Relaxed crystal structures

Gd(TeO3)F (P21/m), relaxed in r2SCAN:
{"group": "P2_1/m", "cell": {"a": 4.504, "b": 7.191, "c": 6.821, "beta": 94.69}, "sites": [["Gd", "2e", 0.0433, 0.25, 0.124], ["Te", "2e", 0.7878, 0.25, 0.6403], ["O", "2e", 0.0751, 0.25, 0.4629], ["O", "4f", 0.0608, 0.5692, 0.1793], ["F", "2e", 0.5425, 0.25, 0.1357]]}

GdF3 (Pnma), relaxed in r2SCAN:
{"group": "Pnma", "cell": {"a": 6.562, "b": 6.981, "c": 4.386}, "sites": [["Gd", "4c", 0.3685, 0.25, 0.0647], ["F", "4c", 0.5199, 0.25, 0.5798], ["F", "8d", 0.1653, 0.0641, 0.3881]]}

GdTh2O5F (P-3m1), relaxed in r2SCAN:
{"group": "P-3m1", "cell": {"a": 3.935, "c": 19.343}, "sites": [["Gd", "2d", "1/3", "2/3", 0.09], ["Th", "2c", 0, 0, 0.2476], ["Th", "2d", "2/3", "1/3", 0.4158], ["F", "2d", "2/3", "1/3", 0.0366], ["O", "2c", 0, 0, 0.1202], ["O", "2d", "1/3", "2/3", 0.2069], ["O", "2d", "2/3", "1/3", 0.2899], ["O", "2c", 0, 0, 0.3736], ["O", "2d", "1/3", "2/3", 0.4581]]}

GdU2O5F (P-3m1), relaxed in r2SCAN:
{"group": "P-3m1", "cell": {"a": 3.891, "c": 18.857}, "sites": [["Gd", "2d", "1/3", "2/3", 0.0935], ["U", "2c", 0, 0, 0.2524], ["U", "2d", "2/3", "1/3", 0.4174], ["F", "2d", "2/3", "1/3", 0.0378], ["O", "2c", 0, 0, 0.1255], ["O", "2d", "1/3", "2/3", 0.2128], ["O", "2d", "2/3", "1/3", 0.2943], ["O", "2c", 0, 0, 0.3754], ["O", "2d", "1/3", "2/3", 0.4592]]}

GdU2O6F (Aem2), relaxed in r2SCAN:
{"group": "Aem2", "cell": {"a": 5.318, "b": 17.041, "c": 5.439}, "sites": [["Gd", "4c", 0.2297, 0.25, 0.27], ["U", "8d", 0.2528, 0.0839, 0.7513], ["O", "4a", 0, 0, 0.0169], ["O", "8d", 0.0459, 0.1586, -0.01], ["O", "4b", 0.5, 0, 0.0627], ["O", "8d", 0.4354, 0.135, 0.4001], ["F", "4c", 0.6733, 0.25, 0.1889]]}

GdU2O5F (Imm2), relaxed in r2SCAN:
{"group": "Imm2", "cell": {"a": 3.855, "b": 11.673, "c": 5.485}, "sites": [["Gd", "2a", 0, 0, 0.98], ["U", "4d", 0, 0.3279, 0.0099], ["F", "2b", 0, 0.5, 0.7217], ["O", "2b", 0, 0.5, 0.2195], ["O", "4d", 0, 0.1742, 0.767], ["O", "4d", 0, 0.1578, 0.2706]]}

GdU2O5F (Imm2), relaxed in HSE06:
{"group": "Imm2", "cell": {"a": 3.847, "b": 11.652, "c": 5.486}, "sites": [["Gd", "2a", 0, 0, 0.98], ["U", "4d", 0, 0.3276, 0.0122], ["F", "2b", 0, 0.5, 0.7243], ["O", "2b", 0, 0.5, 0.2215], ["O", "4d", 0, 0.174, 0.7671], ["O", "4d", 0, 0.1595, 0.2716]]}
